Relaxed structures: P-4m2 AlGaAs2(100) [zincblende (110)] on Pm-3m TlCl(100)

4 cells of AlGaAs2(100) on 6 of TlCl(100), with [010] along [001]; the film is strained by +0.4% and −5.0% in the plane and +0.9% along its normal. The learned potential PET-MAD placed the film on the substrate, for up to three pairs of terminations. DFT then relaxed up to 6 Å on each side of the interface, with the rest of the substrate held and the rest of the film rigid, and the same atoms of each slab alone.

The interface (24 Al, 48 As, 30 Cl, 24 Ga and 30 Tl atoms), relaxed in r2SCAN+rVV10:
156
Lattice="0 7.5924 0 -11.3886 -3.7962 0 0 0 57.6" pbc="T T F"
Tl -7.589 -0.002 7.039
Tl -11.385 3.794 7.039
Tl -3.793 3.795 7.039
Cl -9.493 -1.902 8.532
Cl -5.687 -1.891 8.533
Cl -9.483 1.905 8.533
Cl -5.696 1.894 8.532
Cl -1.891 1.905 8.533
Cl -1.9 5.69 8.532
Tl -3.796 0.003 10.22
Tl -7.592 3.799 10.22
Tl 0 3.799 10.22
Tl -7.594 0 10.755
Tl -0.002 0 10.755
Tl -3.798 3.797 10.755
Cl -9.491 -1.898 12.43
Cl -5.694 -1.898 12.43
Cl -9.491 1.898 12.43
Cl -5.694 1.898 12.43
Cl -1.898 1.898 12.43
Cl -1.898 5.694 12.43
Tl -7.592 0 14.328
Tl -3.796 0 14.328
Tl 0 0 14.328
Tl -7.592 3.796 14.328
Tl -3.796 3.796 14.328
Tl 0 3.796 14.328
Cl -9.491 -1.898 16.226
Cl -5.694 -1.898 16.226
Cl -9.491 1.898 16.226
Cl -5.694 1.898 16.226
Cl -1.898 1.898 16.226
Cl -1.898 5.694 16.226
Tl -7.592 0 18.124
Tl -3.796 0 18.124
Tl 0 0 18.124
Tl -7.592 3.796 18.124
Tl -3.796 3.796 18.124
Tl 0 3.796 18.124
Cl -9.486 -1.888 20.011
Cl -5.669 -1.889 20.03
Cl -9.486 1.889 20.011
Cl -5.669 1.889 20.031
Cl -1.88 1.898 20.045
Cl -1.88 5.694 20.045
Tl -3.724 -0.001 21.662
Tl -7.6 3.797 21.709
Tl -0.003 3.796 21.764
Tl -7.645 0.002 22.228
Tl -3.751 3.795 22.209
Tl -11.278 3.797 22.347
Cl -1.797 1.938 23.849
Cl -1.799 5.658 23.847
Cl -5.773 1.988 23.861
Cl -5.771 5.61 23.859
Cl -9.353 -1.941 24.043
Cl -9.353 1.946 24.043
Tl -3.806 0.003 25.086
Tl -7.34 3.801 25.41
Tl -11.291 0.004 25.473
As -9.445 -1.879 27.846
As -9.447 1.897 27.846
As -3.676 1.911 27.831
As -3.676 5.7 27.832
Al -8.099 3.805 28.333
Al -8.171 0.009 28.505
Al -2.431 0.01 28.55
Al -2.413 3.805 28.507
Ga -10.538 -1.883 30.035
Ga -10.539 1.903 30.035
Ga -4.861 1.92 30.001
Ga -4.862 5.692 30.002
As -6.344 0.01 30.087
As -0.635 0.01 30.143
As -6.37 3.805 30.05
As -0.648 3.806 30.138
As -9.21 -1.888 32.104
Al -7.723 0.01 32.125
Al -2.05 0.01 32.14
As -9.21 1.907 32.104
As -3.539 1.908 32.09
Al -7.723 3.806 32.11
Al -2.053 3.806 32.14
As -3.539 5.704 32.09
Ga -10.575 -1.886 34.135
As -6.354 0.014 34.134
As -0.66 0.014 34.134
Ga -10.575 1.91 34.135
Ga -4.88 1.91 34.135
As -6.354 3.81 34.134
As -0.66 3.81 34.134
Ga -4.88 5.706 34.135
As -9.193 -1.903 36.15
Al -7.724 -0.003 36.15
Al -2.029 -0.003 36.15
As -9.193 1.893 36.15
As -3.499 1.893 36.15
Al -7.724 3.793 36.15
Al -2.029 3.793 36.15
As -3.499 5.69 36.15
Ga -10.575 -1.886 38.166
As -6.354 0.014 38.165
As -0.66 0.014 38.165
Ga -10.575 1.91 38.166
Ga -4.88 1.91 38.166
As -6.354 3.81 38.165
As -0.66 3.81 38.165
Ga -4.88 5.706 38.166
As -9.193 -1.903 40.181
Al -7.724 -0.003 40.181
Al -2.029 -0.003 40.181
As -9.193 1.893 40.181
As -3.499 1.893 40.181
Al -7.724 3.793 40.181
Al -2.029 3.793 40.181
As -3.499 5.69 40.181
Ga -10.575 -1.886 42.196
As -6.354 0.014 42.196
As -0.66 0.014 42.196
Ga -10.575 1.91 42.196
Ga -4.88 1.91 42.196
As -6.354 3.81 42.196
As -0.66 3.81 42.196
Ga -4.88 5.706 42.196
As -9.193 -1.903 44.212
Al -7.724 -0.003 44.211
Al -2.029 -0.003 44.211
As -9.193 1.893 44.212
As -3.499 1.893 44.212
Al -7.724 3.793 44.211
Al -2.029 3.793 44.211
As -3.499 5.69 44.212
Ga -10.594 -1.902 46.197
Ga -10.594 1.895 46.197
Ga -4.9 1.895 46.197
Ga -4.9 5.691 46.197
As -6.387 -0.003 46.253
As -0.693 -0.003 46.253
As -6.387 3.793 46.253
As -0.693 3.793 46.253
As -9.188 -1.905 48.203
As -9.188 1.891 48.203
As -3.494 1.891 48.203
As -3.494 5.687 48.203
Al -7.708 -0.007 48.351
Al -2.014 -0.007 48.351
Al -7.708 3.79 48.351
Al -2.014 3.79 48.351
Ga -11.007 -1.908 49.772
Ga -11.007 1.889 49.772
Ga -5.313 1.889 49.772
Ga -5.313 5.685 49.772
As -6.526 -0.01 50.509
As -0.832 -0.01 50.509
As -6.526 3.786 50.509
As -0.832 3.786 50.509

The strained slab of P-4m2 AlGaAs2(100) [zincblende (110)] alone (24 Al, 48 As and 24 Ga atoms), relaxed in r2SCAN+rVV10:
96
Lattice="0 7.5924 0 -11.3886 -3.7962 0 0 0 35.84" pbc="T T F"
As -9.372 -1.886 6.568
As -9.372 1.911 6.568
As -3.678 1.911 6.568
As -3.678 5.707 6.568
Al -8.131 0.013 7.277
Al -2.436 0.013 7.277
Al -8.131 3.809 7.277
Al -2.436 3.809 7.277
Ga -10.521 -1.885 8.752
Ga -10.521 1.911 8.752
Ga -4.827 1.911 8.752
Ga -4.827 5.708 8.752
As -6.318 0.013 8.865
As -0.624 0.013 8.865
As -6.318 3.809 8.865
As -0.624 3.809 8.865
As -9.197 -1.884 10.842
As -9.197 1.912 10.842
As -3.503 1.912 10.842
As -3.503 5.708 10.842
Al -7.708 0.014 10.885
Al -2.014 0.014 10.884
Al -7.708 3.81 10.885
Al -2.014 3.81 10.885
Ga -10.547 -1.883 12.884
As -6.327 0.018 12.884
As -0.632 0.018 12.884
Ga -10.547 1.914 12.884
Ga -4.853 1.914 12.884
As -6.327 3.814 12.884
As -0.632 3.814 12.884
Ga -4.853 5.71 12.884
As -9.165 -1.899 14.9
Al -7.696 0.001 14.899
Al -2.002 0.001 14.899
As -9.165 1.897 14.9
As -3.471 1.897 14.9
Al -7.696 3.797 14.899
Al -2.002 3.797 14.899
As -3.471 5.693 14.9
Ga -10.547 -1.883 16.915
As -6.327 0.018 16.915
As -0.632 0.018 16.915
Ga -10.547 1.914 16.915
Ga -4.853 1.914 16.915
As -6.327 3.814 16.915
As -0.632 3.814 16.915
Ga -4.853 5.71 16.915
As -9.165 -1.899 18.93
Al -7.696 0.001 18.93
Al -2.002 0.001 18.93
As -9.165 1.897 18.93
As -3.471 1.897 18.93
Al -7.696 3.797 18.93
Al -2.002 3.797 18.93
As -3.471 5.693 18.93
Ga -10.547 -1.883 20.946
As -6.327 0.018 20.946
As -0.632 0.018 20.946
Ga -10.547 1.914 20.946
Ga -4.853 1.914 20.946
As -6.327 3.814 20.946
As -0.632 3.814 20.946
Ga -4.853 5.71 20.946
As -9.165 -1.899 22.961
Al -7.696 0.001 22.961
Al -2.002 0.001 22.961
As -9.165 1.897 22.961
As -3.471 1.897 22.961
Al -7.696 3.797 22.961
Al -2.002 3.797 22.961
As -3.471 5.693 22.961
Ga -10.566 -1.898 24.947
Ga -10.566 1.898 24.947
Ga -4.872 1.898 24.947
Ga -4.872 5.695 24.947
As -6.359 0.001 25.003
As -0.665 0.001 25.003
As -6.359 3.797 25.003
As -0.665 3.797 25.003
As -9.161 -1.901 26.953
As -9.161 1.895 26.953
As -3.466 1.895 26.953
As -3.466 5.691 26.953
Al -7.68 -0.003 27.101
Al -1.986 -0.003 27.101
Al -7.68 3.793 27.101
Al -1.986 3.793 27.101
Ga -10.98 -1.904 28.521
Ga -10.98 1.892 28.521
Ga -5.285 1.892 28.521
Ga -5.285 5.689 28.521
As -6.498 -0.006 29.259
As -0.804 -0.006 29.259
As -6.498 3.79 29.259
As -0.804 3.79 29.259

The interface (24 Al, 48 As, 30 Cl, 24 Ga and 30 Tl atoms), relaxed in r2SCAN+rVV10:
156
Lattice="0 7.5924 0 -11.3886 -3.7962 0 0 0 57.6" pbc="T T F"
Tl -7.589 -0.002 6.975
Tl -11.385 3.794 6.975
Tl -3.793 3.795 6.975
Cl -9.493 -1.902 8.467
Cl -5.687 -1.891 8.468
Cl -9.483 1.905 8.468
Cl -5.696 1.894 8.467
Cl -1.891 1.905 8.468
Cl -1.9 5.69 8.467
Tl -3.796 0.003 10.155
Tl -7.592 3.799 10.155
Tl 0 3.799 10.155
Tl -7.594 0 10.69
Tl -0.002 0 10.69
Tl -3.798 3.797 10.69
Cl -9.491 -1.898 12.365
Cl -5.694 -1.898 12.365
Cl -9.491 1.898 12.365
Cl -5.694 1.898 12.365
Cl -1.898 1.898 12.365
Cl -1.898 5.694 12.365
Tl -7.592 0 14.264
Tl -3.796 0 14.264
Tl 0 0 14.264
Tl -7.592 3.796 14.264
Tl -3.796 3.796 14.264
Tl 0 3.796 14.264
Cl -9.491 -1.898 16.162
Cl -5.694 -1.898 16.162
Cl -9.491 1.898 16.162
Cl -5.694 1.898 16.162
Cl -1.898 1.898 16.162
Cl -1.898 5.694 16.162
Tl -7.592 0 18.06
Tl -3.796 0 18.06
Tl 0 0 18.06
Tl -7.592 3.796 18.06
Tl -3.796 3.796 18.06
Tl 0 3.796 18.06
Cl -9.475 -1.898 19.974
Cl -5.683 -1.891 19.99
Cl -9.474 1.912 19.973
Cl -5.685 1.905 19.989
Cl -1.901 1.899 19.961
Cl -1.901 5.71 19.962
Tl -7.555 3.805 21.597
Tl -3.798 0.012 21.705
Tl -0.008 3.809 21.653
Tl -7.562 0.012 22.156
Tl -0.054 0.016 22.179
Tl -3.723 3.81 22.267
Cl -9.564 -1.815 23.796
Cl -5.607 -1.835 23.829
Cl -9.557 1.856 23.792
Cl -5.614 1.872 23.827
Cl -1.828 1.935 23.976
Cl -1.83 5.695 23.974
Tl -7.617 3.822 25.045
Tl -11.235 0.028 25.342
Tl -3.744 0.025 25.356
As -7.533 -1.844 27.857
As -7.533 1.937 27.861
As -1.908 1.931 27.859
As -1.905 5.754 27.858
Ga -0.629 3.842 28.484
Ga -6.293 0.046 28.576
Ga -0.655 0.047 28.565
Ga -6.312 3.844 28.599
Al -8.739 -1.844 30.011
Al -8.741 1.938 30.014
Al -3.037 1.942 30.038
Al -3.036 5.745 30.037
As -10.237 0.047 30.116
As -10.222 3.844 30.136
As -4.522 0.047 30.183
As -4.518 3.844 30.181
As -7.425 -1.849 32.111
As -7.425 1.948 32.111
As -1.712 1.948 32.12
As -1.711 5.743 32.12
Ga -5.942 0.049 32.174
Ga -0.227 0.05 32.159
Ga -5.939 3.846 32.172
Ga -0.226 3.845 32.15
Al -8.766 -1.851 34.157
As -10.236 0.046 34.157
As -4.541 0.046 34.157
Al -8.766 1.945 34.157
Al -3.072 1.945 34.157
As -10.236 3.842 34.157
As -4.541 3.842 34.157
Al -3.072 5.742 34.157
As -7.397 -1.833 36.172
Ga -5.923 0.062 36.173
Ga -0.229 0.062 36.173
As -7.397 1.963 36.172
As -1.703 1.963 36.172
Ga -5.923 3.858 36.173
Ga -0.229 3.858 36.173
As -1.703 5.759 36.172
Al -8.766 -1.851 38.188
As -10.236 0.046 38.188
As -4.541 0.046 38.188
Al -8.766 1.945 38.188
Al -3.072 1.945 38.188
As -10.236 3.842 38.188
As -4.541 3.842 38.188
Al -3.072 5.742 38.188
As -7.397 -1.833 40.203
Ga -5.923 0.062 40.204
Ga -0.229 0.062 40.204
As -7.397 1.963 40.203
As -1.703 1.963 40.203
Ga -5.923 3.858 40.204
Ga -0.229 3.858 40.204
As -1.703 5.759 40.203
Al -8.766 -1.851 42.218
As -10.236 0.046 42.219
As -4.541 0.046 42.219
Al -8.766 1.945 42.218
Al -3.072 1.945 42.218
As -10.236 3.842 42.219
As -4.541 3.842 42.219
Al -3.072 5.742 42.218
As -7.397 -1.833 44.234
Ga -5.923 0.062 44.234
Ga -0.229 0.062 44.234
As -7.397 1.963 44.234
As -1.703 1.963 44.234
Ga -5.923 3.858 44.234
Ga -0.229 3.858 44.234
As -1.703 5.759 44.234
Al -8.777 -1.836 46.231
Al -8.777 1.96 46.231
Al -3.083 1.96 46.231
Al -3.083 5.756 46.231
As -10.258 0.063 46.265
As -4.563 0.063 46.265
As -10.258 3.859 46.265
As -4.563 3.859 46.265
As -7.39 -1.84 48.243
As -7.39 1.956 48.243
As -1.696 1.956 48.243
As -1.696 5.752 48.243
Ga -5.898 0.057 48.355
Ga -0.204 0.057 48.355
Ga -5.898 3.853 48.355
Ga -0.204 3.853 48.355
Al -9.201 -1.84 49.837
Al -9.201 1.956 49.837
Al -3.506 1.956 49.837
Al -3.506 5.752 49.837
As -10.442 0.057 50.536
As -4.748 0.057 50.536
As -10.442 3.853 50.536
As -4.748 3.853 50.536

The strained slab of P-4m2 AlGaAs2(100) [zincblende (110)] alone (24 Al, 48 As and 24 Ga atoms), relaxed in r2SCAN+rVV10:
96
Lattice="0 7.5924 0 -11.3886 -3.7962 0 0 0 35.84" pbc="T T F"
As -7.539 -1.83 6.575
As -7.539 1.967 6.575
As -1.845 1.967 6.575
As -1.845 5.763 6.575
Ga -6.318 0.069 7.311
Ga -0.624 0.068 7.311
Ga -6.318 3.864 7.312
Ga -0.624 3.865 7.311
Al -8.719 -1.829 8.738
Al -8.719 1.967 8.738
Al -3.024 1.968 8.739
Al -3.025 5.764 8.738
As -10.202 0.069 8.883
As -4.508 0.07 8.883
As -10.202 3.865 8.883
As -4.508 3.866 8.883
As -7.397 -1.828 10.832
As -7.397 1.968 10.832
As -1.702 1.968 10.832
As -1.703 5.764 10.832
Ga -5.911 0.07 10.891
Ga -0.217 0.07 10.891
Ga -5.912 3.866 10.891
Ga -0.217 3.866 10.891
Al -8.742 -1.83 12.879
As -10.211 0.067 12.879
As -4.517 0.067 12.879
Al -8.742 1.967 12.879
Al -3.048 1.967 12.879
As -10.211 3.863 12.879
As -4.517 3.863 12.879
Al -3.048 5.763 12.879
As -7.373 -1.812 14.894
Ga -5.899 0.083 14.895
Ga -0.204 0.083 14.895
As -7.373 1.984 14.894
As -1.678 1.984 14.894
Ga -5.899 3.879 14.895
Ga -0.204 3.879 14.895
As -1.678 5.78 14.894
Al -8.742 -1.83 16.909
As -10.211 0.067 16.91
As -4.517 0.067 16.91
Al -8.742 1.967 16.909
Al -3.048 1.967 16.909
As -10.211 3.863 16.91
As -4.517 3.863 16.91
Al -3.048 5.763 16.909
As -7.373 -1.812 18.925
Ga -5.899 0.083 18.925
Ga -0.204 0.083 18.925
As -7.373 1.984 18.925
As -1.678 1.984 18.925
Ga -5.899 3.879 18.925
Ga -0.204 3.879 18.925
As -1.678 5.78 18.925
Al -8.742 -1.83 20.94
As -10.211 0.067 20.94
As -4.517 0.067 20.94
Al -8.742 1.967 20.94
Al -3.048 1.967 20.94
As -10.211 3.863 20.94
As -4.517 3.863 20.94
Al -3.048 5.763 20.94
As -7.373 -1.812 22.956
Ga -5.899 0.083 22.956
Ga -0.204 0.083 22.956
As -7.373 1.984 22.956
As -1.678 1.984 22.956
Ga -5.899 3.879 22.956
Ga -0.204 3.879 22.956
As -1.678 5.78 22.956
Al -8.753 -1.815 24.953
As -10.233 0.084 24.987
As -4.539 0.084 24.987
Al -8.753 1.981 24.953
Al -3.059 1.981 24.953
As -10.233 3.88 24.987
As -4.539 3.88 24.987
Al -3.059 5.778 24.953
As -7.366 -1.819 26.965
As -7.366 1.977 26.965
As -1.672 1.977 26.965
As -1.672 5.773 26.965
Ga -5.874 0.078 27.077
Ga -0.18 0.078 27.077
Ga -5.874 3.875 27.077
Ga -0.18 3.875 27.077
Al -9.176 -1.819 28.559
Al -9.176 1.977 28.559
Al -3.482 1.977 28.559
Al -3.482 5.773 28.559
As -10.418 0.078 29.258
As -4.724 0.078 29.258
As -10.418 3.874 29.258
As -4.724 3.874 29.258
